Relaxed surfaces of ZrCu (Cm)

Miller indices refer to the conventional cell with roughly a = 6.6 Å, b = 8.2 Å, c = 5.3 Å, beta = 102.8°. A slab's termination, or an adsorbate's site, needn't be the most stable one. Unless it was free, the lattice is the bulk crystal's, which may come from another functional.

A (110) slab (12 Cu and 12 Zr atoms, net moment 1.3 μB), relaxed in r2SCAN with the first 8 atoms held:
24
Lattice="5.2647 0 0 -0.7376 5.2184 0 0 0 28.5484" pbc="T T F"
Cu 3.924 3.904 12.553
Zr 1.346 4.597 12.754
Zr 5.052 1.494 13.181
Cu 2.459 2.116 13.724
Cu 0.702 3.449 15.085
Zr 3.362 4.305 15.267
Cu 4.142 1.818 15.812
Zr 1.472 0.988 15.995
Zr 3.367 0.311 7.81
Cu -0.02 4.856 7.755
Zr 0.886 2.388 8.245
Cu 3.566 3.057 8.567
Cu 1.8 4.387 9.965
Zr 5.217 0.026 10.28
Cu 0.053 2.758 10.774
Zr 2.641 1.889 10.895
Cu 2.604 3.031 17.457
Zr 0.041 3.701 17.945
Zr 3.862 0.618 18.228
Cu 1.299 1.214 18.775
Zr 2.387 3.337 20.098
Cu -0.318 2.468 20.318
Cu 3.086 0.788 20.822
Zr -0.303 5.183 20.877

A (22-1) slab (20 Cu and 20 Zr atoms, net moment 4.1 μB), relaxed in r2SCAN with the first 11 atoms held:
40
Lattice="5.2647 0 0 2.6248 10.7851 0 0 0 25.8189" pbc="T T F"
Cu 3.924 4.545 10.979
Cu 5.23 9.939 10.984
Cu 3.404 8.839 12.39
Zr 5.052 2.709 12.663
Cu 2.459 3.513 12.851
Zr 5.999 8.191 12.941
Zr 3.362 6.17 13.189
Zr 2.083 0.641 13.276
Cu 5.967 5.329 13.429
Cu 7.286 10.72 13.424
Cu 4.142 4.229 14.835
Cu 4.503 7.47 7.553
Zr 0.905 1.251 7.928
Cu 3.573 1.932 8.085
Zr 1.788 6.719 8.146
Zr 4.467 4.65 8.373
Zr 5.891 9.932 8.448
Cu 1.876 3.824 8.47
Cu 3.202 9.296 8.534
Cu 5.308 2.726 9.927
Zr 4.315 7.312 10.153
Cu 6.994 8.16 10.411
Zr 2.62 2.029 10.527
Zr 5.267 0.044 10.751
Zr 1.349 5.283 10.793
Zr 3.122 8.91 15.126
Cu 5.815 9.679 15.286
Zr 1.464 3.476 15.385
Zr 4.215 1.496 15.57
Cu 2.562 6.012 15.705
Zr 5.254 6.829 15.861
Cu 1.557 0.664 16.019
Cu 7.559 10.292 17.429
Zr 3.775 4.172 17.469
Cu 6.424 4.932 17.645
Zr 4.932 9.564 17.762
Zr 2.454 7.487 17.869
Cu 3.334 1.39 18.029
Zr 0.749 2.039 18.125
Cu 5 6.749 18.464

A (001) slab (12 Cu and 12 Zr atoms, net moment 3.2 μB), relaxed in r2SCAN with the first 8 atoms held:
24
Lattice="5.2647 0 0 -1.1647 5.1342 0 0 0 28.4082" pbc="T T F"
Zr 2.636 0.38 12.636
Zr -0.213 2.655 12.636
Cu 2.459 3.079 13.344
Cu 0.042 0.052 13.421
Cu 3.924 1.61 14.897
Cu 0.702 4.183 14.897
Zr 1.346 1.685 15.615
Zr 3.362 4.21 15.772
Zr 3.469 1.377 7.631
Zr 0.575 3.688 7.631
Cu 0.836 1.047 8.208
Cu 3.229 4.043 8.212
Cu 4.684 2.553 9.749
Cu 1.453 5.133 9.749
Zr 2.088 2.615 10.507
Zr 0.013 0.017 10.614
Zr 4.287 1.702 17.765
Zr 0.711 4.557 17.765
Cu 1.69 2.117 18.48
Cu 3.362 4.211 18.568
Cu 3.097 0.59 20.076
Cu -0.11 3.151 20.076
Zr 0.477 0.597 20.599
Zr 2.514 3.148 20.784

A (201) slab (20 Cu and 20 Zr atoms, net moment 5.3 μB), relaxed in r2SCAN with the first 11 atoms held:
40
Lattice="7.9535 0 0 3.6978 7.0417 0 0 0 26.1514" pbc="T T F"
Cu 7.264 1.991 11.215
Cu 5.14 5.505 11.215
Cu 9.429 5.698 12.458
Cu 3.223 1.948 12.851
Zr 5.691 3.44 12.995
Zr 11.648 7.04 13.058
Zr 8.811 3.195 13.357
Zr 6.926 6.315 13.357
Cu 5.423 0.869 13.694
Cu 3.291 4.397 13.694
Cu 1.758 1.062 14.936
Cu 1.43 0.864 7.694
Cu 7.036 4.252 7.991
Zr 3.724 2.251 8.15
Zr 9.449 5.711 8.243
Zr 6.929 1.592 8.521
Zr 4.631 5.395 8.521
Cu 9.175 3.129 8.634
Cu 7.036 6.669 8.634
Cu 5.456 3.297 10.024
Cu 10.932 6.607 10.389
Zr 1.712 1.035 10.475
Zr 7.683 4.644 10.596
Zr 4.818 0.774 10.825
Zr 2.925 3.906 10.825
Cu 7.223 4.365 15.314
Zr 4.006 2.421 15.552
Zr 9.748 5.892 15.592
Zr 7.191 1.717 15.83
Zr 4.863 5.568 15.83
Cu 9.4 3.286 16.111
Cu 7.279 6.795 16.111
Cu 5.69 3.439 17.513
Zr 1.959 1.184 17.787
Zr 7.949 4.804 17.88
Cu 11.217 6.779 17.88
Zr 5.123 0.887 18.148
Zr 3.167 4.124 18.148
Cu 7.545 2.177 18.513
Cu 5.435 5.668 18.513

A (021) slab (16 Cu and 16 Zr atoms, net moment 5.8 μB), relaxed in r2SCAN with the first 12 atoms held:
32
Lattice="6.5704 0 0 2.1032 6.5805 0 0 0 26.7883" pbc="T T F"
Cu 3.941 2.11 11.349
Cu 6.637 2.17 11.397
Zr 1.942 0.418 12.329
Zr 5.227 0.125 12.694
Zr 2.156 3.882 12.768
Zr 5.388 4.005 12.867
Cu 3.707 2.034 13.928
Cu 6.992 2.039 13.922
Cu 2.759 6.119 14.56
Cu 5.455 6.178 14.607
Zr 7.33 4.426 15.539
Zr 4.045 4.134 15.905
Cu 5.395 0.419 7.558
Cu 1.202 0.984 7.8
Cu 3.358 4.875 8.131
Cu 7.255 4.668 8.18
Zr 5.266 2.801 9.06
Zr 5.416 6.475 9.335
Zr 1.974 2.778 9.624
Zr 2.11 6.415 9.828
Cu 3.981 4.561 10.657
Cu 6.728 4.601 10.696
Zr 2.116 1.566 16.028
Zr 5.444 1.265 16.061
Cu 2.754 6.093 17.073
Cu 5.526 6.128 17.111
Cu 2.122 3.723 17.944
Cu 5.983 3.709 17.87
Zr 3.968 1.981 18.648
Zr 0.645 1.654 18.878
Zr 7.43 5.774 18.909
Zr 4.15 5.353 19.172

A (010) slab (12 Cu and 12 Zr atoms, net moment 1.1 μB), relaxed in r2SCAN with the first 8 atoms held:
24
Lattice="5.2703 0 0 1.4736 6.403 0 0 0 25.5189" pbc="T T F"
Zr 2.982 4.063 11.614
Cu 5.527 5.038 11.844
Cu 4.79 1.836 11.852
Zr 2.246 0.862 12.082
Cu 3.431 2.513 13.905
Zr 6.003 3.203 13.905
Cu 3.961 5.158 13.905
Zr 6.574 6.388 13.905
Zr 2.021 0.873 7.72
Cu 4.627 1.675 7.745
Cu 5.62 5.29 7.72
Zr 2.969 4.088 8.081
Zr 5.785 3.184 9.684
Cu 3.178 1.942 9.816
Cu 4.17 5.728 9.8
Zr 6.735 6.384 9.851
Zr 2.283 0.87 15.744
Cu 4.838 2.055 15.974
Cu 5.446 4.871 15.958
Zr 2.905 4.097 16.179
Zr 5.247 0.049 17.701
Cu 3.147 1.973 18.004
Zr 5.806 3.281 18.047
Cu 4.142 5.675 18.01

A (10-1) slab (20 Cu and 20 Zr atoms, net moment 2.8 μB), relaxed in r2SCAN with the first 11 atoms held:
40
Lattice="7.444 0 0 0 8.2278 0 0 0 25.3519" pbc="T T F"
Cu 7.096 4.114 11.052
Cu 2.932 2.061 12.033
Cu 2.932 6.167 12.033
Zr 0.094 1.823 12.452
Zr 0.094 6.405 12.452
Zr 4.753 0 12.56
Zr 4.683 4.114 12.711
Cu 1.657 4.114 12.857
Cu 2.03 0 13.319
Cu 5.31 2.053 14.3
Cu 5.31 6.175 14.3
Cu 5.667 2.016 7.633
Cu 5.667 6.212 7.633
Zr 2.795 1.844 8.012
Zr 2.795 6.384 8.012
Zr 0.087 0 8.1
Cu 4.416 4.114 8.177
Zr 7.292 4.114 8.315
Cu 4.721 0 8.717
Cu 0.548 2.046 9.761
Cu 0.548 6.182 9.761
Zr 5.111 2.272 10.181
Zr 5.111 5.955 10.181
Zr 2.391 4.114 10.26
Zr 2.366 0 10.397
Cu 6.734 0 10.587
Zr 2.455 2.274 14.749
Zr 2.455 5.954 14.749
Zr 7.141 4.114 14.893
Zr 7.149 0 14.999
Cu 4.089 0 15.155
Cu 4.403 4.114 15.561
Cu 0.284 2.075 16.73
Cu 0.284 6.153 16.73
Zr 4.897 1.878 16.876
Zr 4.897 6.35 16.876
Zr 2.088 0 17.005
Zr 1.988 4.114 17.167
Cu 6.481 4.114 17.414
Cu 6.764 0 17.64

A (011) slab (20 Cu and 20 Zr atoms, net moment 1.4 μB), relaxed in r2SCAN with the first 10 atoms held:
40
Lattice="6.5704 0 0 -1.182 9.6992 0 0 0 24.5783" pbc="T T F"
Zr 4.045 8.812 10.543
Zr 2.156 2.634 11.857
Zr 5.388 2.717 11.99
Cu -0.527 7.641 12.109
Cu 2.17 7.682 12.174
Cu 0.421 0.512 12.335
Cu 3.707 0.505 12.339
Zr 4.045 5.72 12.473
Zr 0.76 5.322 12.721
Zr 4.259 8.843 14.035
Zr 3.554 0.248 7.492
Cu 0.795 5.054 7.833
Cu 3.43 5.085 7.816
Zr -1.083 9.535 7.832
Zr 5.305 2.811 8.011
Cu 0.982 7.559 8.059
Cu 3.461 7.609 8.178
Zr 2.035 2.606 8.506
Zr 5.487 6.266 9.496
Cu 4.01 1.437 9.955
Cu 0.099 1.465 9.992
Zr 2.161 5.948 9.955
Cu 0.196 3.986 10.124
Cu 4.034 3.974 10.075
Zr 0.785 9.164 10.258
Zr 0.912 8.879 14.209
Cu 2.763 4.186 14.315
Cu 5.376 4.208 14.397
Zr 0.731 2.294 14.55
Cu 2.612 6.696 14.512
Cu 5.673 6.685 14.487
Zr 3.983 1.862 14.953
Zr 0.879 5.512 16.132
Cu 6.006 0.578 16.268
Zr 4.171 5.48 16.401
Cu 1.898 0.686 16.485
Cu 2.179 3.142 16.657
Cu 5.993 3.086 16.675
Zr 2.725 8.415 16.68
Zr -0.651 7.97 16.987

A (130) slab (20 Cu and 20 Zr atoms, net moment 5.3 μB), relaxed in r2SCAN with the first 16 atoms held:
40
Lattice="5.2703 0 0 2.2104 10.4485 0 0 0 26.7049" pbc="T T F"
Cu 4.79 0.876 11.274
Zr 1.469 5.887 11.37
Zr 4.456 10.338 11.446
Cu 4.168 5.253 11.642
Cu 6.264 8.385 12.542
Zr 5.837 2.929 12.637
Cu 3.225 1.798 13.121
Zr 3.719 7.58 13.137
Cu 5.527 5.439 13.795
Zr 5.266 0.001 13.891
Zr 2.982 4.453 13.967
Cu 4.905 9.815 14.163
Cu 4.79 2.499 15.063
Zr 6.574 7.491 15.158
Cu 3.961 6.361 15.642
Zr 2.246 1.694 15.658
Cu 7.096 9.535 7.694
Zr 1.402 4.328 7.966
Cu 3.941 3.117 8.148
Zr 4.49 8.946 8.3
Cu 6.402 6.958 8.556
Zr 0.827 1.308 8.912
Cu 3.491 0.733 9.044
Zr 3.793 5.813 9.039
Cu 5.461 3.693 10.115
Zr 2.063 8.817 10.176
Zr 2.927 3.039 10.615
Cu 4.732 7.687 10.633
Cu 6.299 10.139 16.224
Zr 6.034 4.507 16.319
Zr 3.75 9 16.462
Cu 3.462 3.967 16.662
Zr 5.076 1.677 17.699
Cu 5.361 6.805 17.75
Zr 2.752 6.236 18.031
Cu 2.416 0.436 18.229
Zr 6.628 9.033 18.529
Cu 4.965 4.378 18.708
Zr 2.276 3.072 18.79
Cu 4.003 8.492 19.043

A (131) slab (20 Cu and 20 Zr atoms, net moment 7.1 μB), relaxed in r2SCAN with the first 14 atoms held:
40
Lattice="6.9084 0 0 1.4582 9.1844 0 0 0 25.6301" pbc="T T F"
Zr 5.897 5.183 11.062
Zr 2.354 6.134 11.177
Cu 2.087 1.167 11.566
Cu 6.978 7.559 11.876
Zr 3.455 3.319 12.332
Zr 6.618 2.296 12.53
Cu 4.668 6.86 12.818
Cu 1.065 4.628 12.977
Zr 2.447 8.504 13.25
Zr 4.354 0.27 13.365
Cu 5.546 4.488 13.754
Cu 2.07 1.696 14.064
Zr 6.913 6.64 14.52
Zr 3.169 5.616 14.718
Cu 6.953 0.414 7.748
Zr 1.373 4.972 8.432
Zr 4.67 5.93 8.386
Cu 4.622 0.115 8.505
Cu 2.546 7.552 8.637
Zr 2.251 1.724 8.876
Zr 5.934 2.863 8.912
Cu 6.997 7.101 9.334
Cu 3.575 3.921 9.675
Zr 6.768 0.099 10.298
Zr 4.583 8.196 10.451
Cu 4.426 1.521 10.648
Cu 1.221 3.475 10.636
Cu 6.705 0.963 15.047
Cu 4.466 8.042 15.121
Zr 4.447 2.581 15.383
Zr 0.95 3.579 15.446
Cu 2.076 7.859 16.018
Cu 5.536 4.823 16.355
Zr 2.036 0.821 16.672
Zr 6.613 8.888 16.79
Cu 3.099 4.21 17.124
Cu 6.425 2.385 17.272
Zr 0.961 5.865 17.366
Zr 4.205 6.837 17.454
Cu 4.092 2.123 17.947

A (40-1) slab (28 Cu and 28 Zr atoms, net moment 10.3 μB), relaxed in r2SCAN with the first 24 atoms held:
56
Lattice="8.2278 0 0 -4.1139 10.3132 0 0 0 25.4093" pbc="T T F"
Cu 0 7.785 10.772
Zr 4.114 4.853 11.021
Zr 0 5.005 10.954
Cu -2.053 9.287 10.993
Cu 2.053 9.287 10.993
Zr 2.291 1.867 11.074
Zr 5.937 1.867 11.074
Cu 4.114 7.761 11.365
Cu 0 2.775 12.408
Cu 2.053 4.277 12.629
Cu 6.175 4.277 12.629
Zr 4.114 10.309 12.59
Zr -1.823 7.171 12.71
Zr 1.823 7.171 12.71
Zr 0 10.157 12.657
Cu 4.114 2.751 13.001
Cu 4.114 8.078 14.044
Zr 4.114 5.299 14.226
Zr 1.823 2.161 14.346
Zr 6.405 2.161 14.346
Zr 0 5.147 14.293
Cu -2.061 9.58 14.265
Cu 2.061 9.58 14.265
Cu 0 8.055 14.637
Cu 4.114 7.802 7.562
Cu -2.016 9.136 7.75
Cu 2.016 9.136 7.75
Zr 1.841 1.726 7.932
Zr 6.387 1.726 7.932
Zr 0 4.804 7.909
Zr 4.114 4.912 7.852
Cu 0 7.611 8.059
Cu 4.114 2.593 9.087
Cu 2.073 4.048 9.309
Cu 6.155 4.048 9.309
Zr -2.31 6.932 9.431
Zr 2.31 6.932 9.431
Zr 4.114 9.984 9.381
Zr 0 10.104 9.359
Cu 0 2.557 9.687
Cu 4.114 3.018 15.725
Zr 4.114 0.254 15.836
Zr 0 0.13 15.984
Cu 2.066 4.474 16.008
Cu 6.162 4.474 16.008
Zr -2.297 7.419 15.962
Zr 2.297 7.419 15.962
Cu 0 3.042 16.271
Zr 0 5.566 17.277
Zr 2.226 2.206 17.448
Zr 6.002 2.206 17.448
Zr 4.114 5.326 17.43
Cu 0 8.3 17.395
Cu -2.005 9.706 17.625
Cu 2.005 9.706 17.625
Cu 4.114 8.326 17.809

A (221) slab (24 Cu and 24 Zr atoms, net moment 6.9 μB), relaxed in r2SCAN with the first 16 atoms held:
48
Lattice="5.2647 0 0 -0.3105 12.42 0 0 0 26.542" pbc="T T F"
Zr 0.215 7.811 11.746
Zr 2.636 1.437 11.988
Cu 0.042 2.27 12.158
Cu 1.867 4.055 12.158
Cu 4.351 10.268 12.153
Cu 2.886 8.158 12.495
Zr 1.773 10.82 12.619
Zr 4.527 4.763 12.673
Zr 5.052 0.158 13.869
Zr 1.899 6.203 14.111
Cu 3.924 2.615 14.277
Cu 4.569 7.037 14.281
Cu 1.13 8.822 14.281
Cu 2.459 0.505 14.619
Zr 1.346 3.167 14.742
Zr 3.789 9.53 14.796
Zr 1.519 10.4 7.647
Cu 2.759 7.3 7.849
Zr 3.999 4.54 7.891
Cu 1.381 5.231 8.017
Cu 0.864 0.5 8.144
Cu 4.16 11.009 8.271
Zr 3.514 1.28 8.359
Zr 0.157 7.582 8.588
Zr 1.011 2.948 9.548
Zr 3.022 9.155 9.933
Cu 2.209 11.832 9.904
Cu 0.461 9.956 10.062
Cu 0.025 5.371 10.18
Cu 3.679 3.358 10.342
Zr 2.662 6.065 10.379
Zr 5.192 0.005 10.614
Zr 4.405 4.984 16.015
Zr 1.068 10.916 16.211
Cu 3.109 7.41 16.299
Cu 3.733 11.856 16.367
Cu 0.79 1.095 16.457
Zr 3.478 2.017 16.823
Cu 1.826 5.201 16.771
Zr 0.558 7.94 17.002
Zr 3.438 9.75 17.988
Zr 0.873 3.223 18.244
Cu 2.049 12.381 18.294
Cu 3.56 4.094 18.54
Cu 0.105 5.814 18.584
Zr 4.998 0.235 18.825
Zr 2.791 6.643 18.774
Cu 0.807 10.163 18.763
